Relaxed structures from a DFT study of the Si vacancy at the Frank partial of interstitial type in Si (Fd-3m)

They can include metastable forms and reference structures, such as a clean host or a free molecule. Learned potentials proposed many of the starting structures, and made any amorphous part.

The defect in the dipole's cell (Si623, charge +1, net moment 1 μB), relaxed in r2SCAN:
623
Lattice="20.0514 -20.3168 -0.0005 20.2121 20.3168 -0.0013 0 0 15.3992" pbc="T T T"
Si 25.365 -12.402 0.013
Si 25.378 -10.059 0.041
Si 18.663 -9.746 0.018
Si 14.13 -9.153 0.011
Si 20.91 -9.006 0.03
Si 14.143 -6.762 0.042
Si 30.145 4.001 0.042
Si 23.35 5.915 0.041
Si 30.074 6.452 0.015
Si 25.586 6.786 0.022
Si 18.804 9.03 0.029
Si 21.053 9.776 0.008
Si 14.327 10.058 0.046
Si 14.332 12.404 0.018
Si 16.596 13.006 0.012
Si 27.663 -9.536 0.079
Si 27.653 -7.156 0.082
Si 20.932 -6.655 0.061
Si 29.914 -6.574 0.086
Si 23.211 -5.974 0.07
Si 16.379 -5.89 0.058
Si 29.925 -4.178 0.109
Si 23.256 -3.597 0.097
Si 16.393 -3.511 0.101
Si 25.544 -2.9 0.107
Si 11.806 -2.808 0.115
Si 18.673 -2.733 0.099
Si 20.992 0.382 0.127
Si 21.059 2.755 0.091
Si 27.986 2.801 0.076
Si 14.182 2.894 0.149
Si 23.341 3.534 0.074
Si 16.471 3.605 0.115
Si 16.51 5.982 0.08
Si 9.786 6.552 0.116
Si 18.789 6.676 0.058
Si 12.052 7.133 0.098
Si 12.047 9.513 0.075
Si 25.575 -0.477 0.185
Si 18.721 -0.362 0.151
Si 9.766 4.157 0.167
Si 27.879 0.299 0.252
Si 14.192 0.474 0.26
Si 11.924 -0.294 0.419
Si 8.283 -1.338 1.474
Si 5.993 -1.136 1.608
Si 5.938 1.125 1.666
Si 19.699 -19.135 1.789
Si 6.382 -4.767 1.844
Si 8.501 -3.631 1.842
Si 35.554 -1.746 1.819
Si 33.37 -0.817 1.824
Si 33.179 1.523 1.817
Si 3.825 1.954 1.758
Si 37.759 1.997 1.791
Si 22.114 16.013 1.845
Si 22.045 18.354 1.758
Si 19.893 19.172 1.796
Si 24.122 -16.066 1.88
Si 17.573 -15.977 1.869
Si 19.768 -15.195 1.875
Si 26.448 -13.261 1.937
Si 13.124 -13.14 1.893
Si 19.767 -12.863 1.907
Si 15.304 -12.196 1.907
Si 22.002 -12.141 1.92
Si 15.296 -9.846 1.933
Si 10.821 -9.565 1.898
Si 17.522 -9 1.947
Si 10.864 -7.185 1.89
Si 33.306 -4.732 1.901
Si 35.549 -4.105 1.887
Si 31.54 3.401 1.888
Si 6.367 4.731 1.899
Si 33.411 4.872 1.881
Si 26.752 6.038 1.941
Si 28.879 7.188 1.885
Si 22.205 9.035 1.935
Si 28.912 9.577 1.89
Si 24.433 9.89 1.916
Si 17.696 12.173 1.921
Si 24.433 12.249 1.886
Si 19.931 12.896 1.9
Si 26.617 13.223 1.868
Si 13.244 13.258 1.939
Si 19.917 15.23 1.867
Si 28.746 -10.457 2.006
Si 22.023 -9.805 1.952
Si 24.299 -9.183 1.967
Si 31 -7.519 1.992
Si 24.322 -6.817 1.991
Si 17.532 -6.642 1.979
Si 26.605 -6.203 2.007
Si 12.987 -6.022 1.97
Si 19.793 -5.875 1.988
Si 26.651 -3.789 2.023
Si 12.976 -3.587 2.03
Si 19.823 -3.513 2.02
Si 22.11 -2.788 2.021
Si 15.239 -2.73 2.036
Si 22.126 -0.412 2.048
Si 24.382 0.35 2.049
Si 24.502 2.747 1.996
Si 17.617 2.802 2.043
Si 19.907 3.534 2.017
Si 26.774 3.596 1.971
Si 19.933 5.899 1.985
Si 13.12 6.202 2.027
Si 22.197 6.671 1.965
Si 15.399 6.827 2.003
Si 8.702 7.483 2.026
Si 15.416 9.192 1.972
Si 17.687 9.833 1.951
Si 10.961 10.424 2
Si 28.934 -3.132 2.058
Si 17.593 0.426 2.096
Si 10.801 3.151 2.126
Si 13.082 3.795 2.065
Si 15.321 -0.336 2.16
Si 28.947 -0.646 2.256
Si 10.876 0.714 2.421
Si 8.817 -0.069 3.336
Si 5.012 -1.926 3.556
Si 7.14 1.592 3.586
Si 34.574 1.997 3.635
Si 20.732 -18.337 3.711
Si 2.853 -1.158 3.667
Si 36.733 -1.108 3.716
Si 2.819 1.155 3.682
Si 36.731 1.203 3.703
Si 30.116 4.053 3.726
Si 18.835 18.375 3.704
Si 20.837 -15.997 3.796
Si 23.055 -15.265 3.808
Si 16.52 -15.193 3.811
Si 23.086 -12.952 3.843
Si 16.459 -12.876 3.831
Si 18.669 -12.081 3.839
Si 11.967 -10.215 3.826
Si 9.712 -6.533 3.804
Si 5.174 -4.215 3.76
Si 9.727 -4.143 3.789
Si 32.256 -3.909 3.843
Si 32.459 -1.608 3.809
Si 7.45 3.875 3.82
Si 34.572 4.291 3.812
Si 30.053 6.487 3.764
Si 32.144 7.737 3.811
Si 25.597 9.178 3.84
Si 27.758 10.242 3.81
Si 21.048 12.119 3.825
Si 27.793 12.611 3.795
Si 23.262 12.924 3.808
Si 16.597 13.003 3.829
Si 23.216 15.246 3.773
Si 16.604 15.332 3.785
Si 18.832 16.03 3.785
Si 25.365 -12.402 3.862
Si 25.379 -10.059 3.89
Si 18.667 -9.743 3.869
Si 27.663 -9.539 3.925
Si 14.131 -9.149 3.859
Si 20.914 -9.004 3.881
Si 27.658 -7.161 3.926
Si 14.145 -6.759 3.892
Si 20.933 -6.655 3.909
Si 29.923 -6.6 3.923
Si 23.21 -5.976 3.917
Si 16.382 -5.888 3.909
Si 29.946 -4.216 3.932
Si 23.252 -3.602 3.941
Si 25.535 -2.903 3.947
Si 21.069 2.755 3.943
Si 27.95 2.82 3.892
Si 23.353 3.53 3.924
Si 23.355 5.913 3.89
Si 16.508 5.982 3.93
Si 18.787 6.677 3.908
Si 25.591 6.782 3.864
Si 12.051 7.135 3.949
Si 18.803 9.03 3.876
Si 12.046 9.516 3.927
Si 21.053 9.777 3.857
Si 14.327 10.058 3.895
Si 14.331 12.404 3.865
Si 16.395 -3.509 3.953
Si 11.804 -2.808 3.965
Si 18.677 -2.731 3.952
Si 25.457 -0.482 3.989
Si 18.741 -0.359 4.012
Si 30.59 -0.229 3.994
Si 27.663 0.321 4.018
Si 21.027 0.382 3.994
Si 14.18 2.894 3.999
Si 16.468 3.606 3.966
Si 9.765 4.156 4.017
Si 9.786 6.552 3.966
Si 14.184 0.474 4.112
Si 11.918 -0.294 4.271
Si 8.281 -1.337 5.325
Si 5.991 -1.138 5.46
Si 5.934 1.123 5.517
Si 31.42 1.444 5.496
Si 19.708 -19.139 5.629
Si 33.696 1.188 5.595
Si 3.822 1.953 5.609
Si 37.775 2.003 5.627
Si 22.04 18.354 5.594
Si 19.884 19.165 5.622
Si 24.122 -16.066 5.73
Si 17.587 -15.975 5.73
Si 19.779 -15.195 5.732
Si 13.108 -13.158 5.741
Si 10.821 -9.561 5.746
Si 10.862 -7.182 5.739
Si 6.382 -4.767 5.692
Si 35.621 -4.23 5.743
Si 8.5 -3.631 5.691
Si 35.801 -1.924 5.682
Si 33.694 -1.076 5.686
Si 28.997 -0.82 5.71
Si 31.239 3.737 5.73
Si 6.367 4.731 5.749
Si 33.356 4.843 5.725
Si 28.894 7.176 5.705
Si 28.916 9.571 5.722
Si 24.433 12.248 5.734
Si 19.933 12.894 5.746
Si 26.617 13.222 5.714
Si 19.918 15.226 5.711
Si 22.115 16.012 5.691
Si 26.449 -13.26 5.787
Si 19.769 -12.864 5.76
Si 15.292 -12.199 5.756
Si 22.002 -12.144 5.772
Si 15.292 -9.846 5.783
Si 22.02 -9.809 5.803
Si 24.294 -9.192 5.817
Si 17.521 -9 5.797
Si 24.312 -6.831 5.838
Si 17.535 -6.64 5.83
Si 12.986 -6.021 5.819
Si 19.799 -5.871 5.839
Si 33.337 -4.745 5.766
Si 24.525 2.751 5.849
Si 26.793 3.612 5.82
Si 19.934 5.9 5.833
Si 26.758 6.047 5.79
Si 22.198 6.672 5.812
Si 22.205 9.036 5.783
Si 15.416 9.192 5.822
Si 17.687 9.837 5.795
Si 24.435 9.889 5.762
Si 17.695 12.18 5.757
Si 13.253 13.248 5.8
Si 28.747 -10.453 5.857
Si 31.003 -7.508 5.851
Si 26.591 -6.232 5.85
Si 26.626 -3.832 5.861
Si 12.974 -3.586 5.88
Si 19.833 -3.508 5.871
Si 28.906 -3.243 5.866
Si 22.127 -2.784 5.874
Si 15.238 -2.729 5.885
Si 22.176 -0.408 5.93
Si 17.591 0.427 5.943
Si 24.462 0.352 5.948
Si 17.617 2.803 5.892
Si 19.909 3.535 5.865
Si 13.082 3.795 5.916
Si 13.119 6.202 5.878
Si 15.399 6.827 5.853
Si 8.702 7.485 5.876
Si 10.961 10.43 5.854
Si 15.319 -0.335 6.008
Si 10.8 3.15 5.976
Si 10.871 0.714 6.274
Si 8.81 -0.07 7.19
Si 5.003 -1.93 7.406
Si 30.801 0.206 7.353
Si 7.13 1.591 7.44
Si 2.841 -1.162 7.515
Si 2.814 1.152 7.534
Si 34.677 1.978 7.52
Si 20.726 -18.342 7.564
Si 5.176 -4.22 7.611
Si 9.725 -4.142 7.639
Si 32.43 -1.563 7.57
Si 36.831 -1.124 7.585
Si 36.819 1.189 7.568
Si 34.536 4.27 7.648
Si 27.794 12.608 7.64
Si 23.216 15.245 7.621
Si 18.852 16.018 7.642
Si 18.911 18.361 7.574
Si 20.843 -16.001 7.65
Si 23.059 -15.268 7.66
Si 16.492 -15.199 7.652
Si 23.087 -12.953 7.694
Si 16.451 -12.88 7.678
Si 25.366 -12.401 7.713
Si 18.664 -12.083 7.688
Si 11.969 -10.201 7.677
Si 25.38 -10.058 7.741
Si 18.666 -9.743 7.719
Si 14.132 -9.142 7.71
Si 20.916 -9 7.73
Si 14.145 -6.754 7.742
Si 9.711 -6.532 7.654
Si 32.245 -3.876 7.677
Si 7.449 3.873 7.67
Si 30.015 4.231 7.663
Si 23.355 5.917 7.737
Si 30.016 6.605 7.664
Si 25.591 6.788 7.713
Si 32.148 7.758 7.666
Si 18.804 9.034 7.724
Si 25.596 9.181 7.689
Si 21.056 9.776 7.707
Si 14.328 10.051 7.749
Si 27.761 10.238 7.652
Si 21.049 12.119 7.675
Si 14.338 12.394 7.722
Si 23.264 12.922 7.658
Si 16.613 12.964 7.694
Si 16.638 15.278 7.665
Si 27.664 -9.536 7.777
Si 27.656 -7.155 7.78
Si 20.941 -6.648 7.759
Si 29.918 -6.578 7.784
Si 23.224 -5.967 7.768
Si 16.382 -5.886 7.758
Si 29.937 -4.182 7.806
Si 23.275 -3.587 7.791
Si 16.396 -3.507 7.802
Si 25.58 -2.907 7.796
Si 11.803 -2.807 7.815
Si 18.678 -2.73 7.8
Si 25.727 -0.492 7.819
Si 21.019 0.384 7.836
Si 21.071 2.758 7.789
Si 14.181 2.895 7.849
Si 27.987 2.88 7.76
Si 23.356 3.535 7.768
Si 16.471 3.607 7.816
Si 16.51 5.984 7.781
Si 9.784 6.55 7.816
Si 18.789 6.679 7.756
Si 12.049 7.132 7.798
Si 12.045 9.512 7.777
Si 18.736 -0.359 7.857
Si 28.135 0.357 7.944
Si 9.763 4.154 7.867
Si 14.186 0.475 7.962
Si 11.919 -0.294 8.12
Si 8.27 -1.341 9.177
Si 5.978 -1.139 9.312
Si 31.42 1.432 9.302
Si 5.922 1.122 9.372
Si 33.696 1.164 9.411
Si 19.727 -19.141 9.502
Si 6.383 -4.777 9.546
Si 8.498 -3.635 9.543
Si 35.8 -1.937 9.49
Si 33.686 -1.099 9.47
Si 3.806 1.949 9.469
Si 37.797 1.996 9.509
Si 22.123 16.01 9.546
Si 22.059 18.352 9.463
Si 19.91 19.165 9.501
Si 24.123 -16.071 9.581
Si 17.575 -15.978 9.57
Si 19.771 -15.196 9.576
Si 26.448 -13.263 9.637
Si 13.105 -13.166 9.59
Si 19.767 -12.865 9.609
Si 15.287 -12.202 9.605
Si 22.001 -12.143 9.621
Si 15.289 -9.848 9.632
Si 10.82 -9.553 9.599
Si 17.518 -9.002 9.646
Si 10.862 -7.177 9.591
Si 33.323 -4.73 9.61
Si 35.615 -4.24 9.586
Si 31.226 3.723 9.58
Si 6.368 4.729 9.599
Si 33.344 4.831 9.578
Si 26.748 6.056 9.644
Si 28.856 7.237 9.595
Si 22.208 9.036 9.635
Si 28.9 9.611 9.594
Si 24.439 9.888 9.617
Si 17.704 12.162 9.623
Si 24.434 12.247 9.588
Si 19.938 12.889 9.601
Si 26.624 13.208 9.571
Si 13.248 13.258 9.641
Si 19.928 15.221 9.57
Si 28.746 -10.456 9.706
Si 22.021 -9.808 9.652
Si 24.296 -9.188 9.667
Si 31.002 -7.513 9.698
Si 24.317 -6.824 9.692
Si 17.534 -6.641 9.678
Si 26.598 -6.219 9.708
Si 12.986 -6.018 9.67
Si 19.798 -5.872 9.686
Si 26.641 -3.812 9.727
Si 12.975 -3.584 9.73
Si 19.835 -3.508 9.717
Si 22.129 -2.784 9.716
Si 15.241 -2.728 9.735
Si 22.208 -0.408 9.729
Si 24.515 0.347 9.731
Si 24.521 2.749 9.691
Si 17.622 2.804 9.741
Si 19.915 3.538 9.715
Si 26.774 3.613 9.685
Si 19.937 5.905 9.685
Si 13.119 6.202 9.728
Si 22.204 6.673 9.665
Si 15.399 6.826 9.704
Si 8.701 7.483 9.725
Si 15.417 9.19 9.675
Si 17.69 9.826 9.652
Si 10.961 10.427 9.701
Si 28.919 -3.179 9.763
Si 17.596 0.428 9.792
Si 10.8 3.15 9.826
Si 13.081 3.796 9.765
Si 15.322 -0.334 9.857
Si 28.896 -0.737 10.033
Si 10.871 0.713 10.121
Si 8.813 -0.07 11.034
Si 30.858 0.082 11.097
Si 5.004 -1.929 11.266
Si 7.136 1.592 11.284
Si 20.712 -18.344 11.446
Si 32.518 -1.573 11.404
Si 2.843 -1.161 11.385
Si 36.776 -1.129 11.43
Si 2.804 1.153 11.404
Si 36.765 1.185 11.419
Si 34.609 1.96 11.384
Si 18.871 18.366 11.426
Si 20.839 -16.002 11.496
Si 23.056 -15.269 11.507
Si 16.488 -15.207 11.496
Si 23.084 -12.955 11.543
Si 16.445 -12.887 11.526
Si 18.659 -12.089 11.536
Si 11.967 -10.207 11.526
Si 9.712 -6.534 11.509
Si 5.175 -4.219 11.462
Si 9.726 -4.144 11.491
Si 32.241 -3.87 11.531
Si 7.45 3.874 11.52
Si 29.978 4.204 11.507
Si 34.533 4.257 11.492
Si 30.007 6.586 11.513
Si 32.14 7.749 11.512
Si 25.599 9.178 11.547
Si 27.766 10.231 11.539
Si 21.048 12.12 11.531
Si 27.796 12.603 11.509
Si 23.263 12.923 11.511
Si 16.609 12.97 11.547
Si 23.216 15.246 11.479
Si 16.633 15.285 11.516
Si 18.847 16.021 11.49
Si 25.364 -12.403 11.562
Si 25.377 -10.061 11.59
Si 18.661 -9.749 11.567
Si 27.662 -9.54 11.626
Si 14.13 -9.145 11.56
Si 20.909 -9.008 11.579
Si 27.655 -7.161 11.631
Si 14.146 -6.755 11.591
Si 20.93 -6.657 11.608
Si 29.92 -6.591 11.632
Si 23.208 -5.978 11.618
Si 16.383 -5.886 11.607
Si 23.253 -3.602 11.642
Si 18.683 -2.73 11.647
Si 21.078 2.756 11.64
Si 27.925 2.835 11.626
Si 23.364 3.527 11.625
Si 23.361 5.911 11.591
Si 16.51 5.983 11.63
Si 18.788 6.68 11.61
Si 25.596 6.783 11.578
Si 12.05 7.135 11.649
Si 18.804 9.035 11.583
Si 12.045 9.516 11.628
Si 21.055 9.777 11.559
Si 14.326 10.058 11.597
Si 14.333 12.404 11.569
Si 29.934 -4.203 11.657
Si 16.399 -3.507 11.65
Si 25.537 -2.907 11.654
Si 11.803 -2.808 11.665
Si 25.524 -0.48 11.722
Si 18.759 -0.359 11.695
Si 21.056 0.383 11.669
Si 14.181 2.895 11.697
Si 16.471 3.607 11.664
Si 9.765 4.155 11.717
Si 9.785 6.551 11.666
Si 27.758 0.301 11.815
Si 14.184 0.475 11.809
Si 11.919 -0.294 11.968
Si 8.284 -1.337 13.026
Si 31.309 1.375 13.077
Si 5.994 -1.138 13.162
Si 5.938 1.123 13.22
Si 33.597 1.189 13.297
Si 3.827 1.953 13.315
Si 22.024 18.357 13.318
Si 19.662 -19.138 13.368
Si 24.122 -16.066 13.43
Si 17.575 -15.983 13.412
Si 19.77 -15.202 13.422
Si 13.099 -13.177 13.433
Si 10.863 -7.186 13.443
Si 6.383 -4.766 13.397
Si 35.611 -4.222 13.435
Si 8.501 -3.631 13.393
Si 35.774 -1.914 13.372
Si 33.66 -1.071 13.359
Si 37.711 1.993 13.384
Si 31.222 3.675 13.389
Si 6.368 4.732 13.448
Si 33.335 4.819 13.415
Si 24.434 12.248 13.438
Si 26.617 13.223 13.422
Si 19.915 15.23 13.425
Si 22.111 16.015 13.399
Si 19.863 19.166 13.362
Si 26.449 -13.259 13.486
Si 19.761 -12.871 13.457
Si 15.282 -12.209 13.452
Si 21.994 -12.151 13.47
Si 15.287 -9.854 13.481
Si 22.011 -9.818 13.501
Si 10.821 -9.566 13.453
Si 24.284 -9.204 13.517
Si 17.517 -9.005 13.495
Si 24.295 -6.846 13.541
Si 17.532 -6.645 13.529
Si 12.986 -6.022 13.52
Si 19.795 -5.875 13.538
Si 33.324 -4.723 13.455
Si 19.934 5.899 13.533
Si 26.758 6.041 13.509
Si 22.199 6.67 13.512
Si 28.902 7.158 13.492
Si 22.206 9.034 13.485
Si 15.416 9.194 13.523
Si 28.921 9.558 13.47
Si 17.686 9.84 13.508
Si 24.435 9.889 13.467
Si 17.693 12.183 13.485
Si 19.931 12.897 13.454
Si 13.247 13.264 13.493
Si 28.747 -10.452 13.557
Si 31.001 -7.506 13.554
Si 26.569 -6.249 13.556
Si 26.587 -3.858 13.573
Si 12.976 -3.587 13.579
Si 19.83 -3.511 13.57
Si 28.849 -3.251 13.591
Si 22.12 -2.785 13.574
Si 15.24 -2.729 13.582
Si 22.159 -0.408 13.619
Si 17.597 0.426 13.629
Si 24.433 0.35 13.645
Si 24.516 2.748 13.564
Si 17.618 2.802 13.588
Si 19.91 3.533 13.561
Si 26.784 3.607 13.56
Si 13.083 3.796 13.614
Si 13.12 6.202 13.576
Si 15.4 6.828 13.553
Si 8.702 7.486 13.576
Si 10.961 10.432 13.554
Si 28.721 -0.846 13.718
Si 15.323 -0.335 13.699
Si 10.802 3.151 13.676
Si 10.878 0.714 13.972
Si 30.633 -0.091 14.734
Si 8.821 -0.068 14.886
Si 5.006 -1.926 15.108
Si 7.145 1.593 15.135
Si 2.845 -1.158 15.222
Si 2.814 1.155 15.237
Si 20.726 -18.339 15.27
Si 20.836 -15.998 15.346
Si 16.504 -15.203 15.338
Si 5.173 -4.215 15.311
Si 9.729 -4.143 15.339
Si 32.394 -1.556 15.255
Si 36.729 -1.103 15.316
Si 36.647 1.206 15.306
Si 34.459 1.982 15.308
Si 34.548 4.284 15.329
Si 27.793 12.612 15.349
Si 23.215 15.247 15.325
Si 18.828 16.034 15.347
Si 18.831 18.38 15.302
Si 23.054 -15.266 15.358
Si 23.085 -12.953 15.392
Si 16.449 -12.884 15.373
Si 18.661 -12.086 15.385
Si 11.968 -10.224 15.377
Si 9.713 -6.533 15.356
Si 32.236 -3.867 15.376
Si 7.451 3.876 15.369
Si 32.148 7.726 15.368
Si 25.595 9.18 15.394
Si 27.757 10.244 15.372
Si 21.047 12.119 15.378
Si 23.261 12.924 15.359
Si 16.602 15.336 15.39
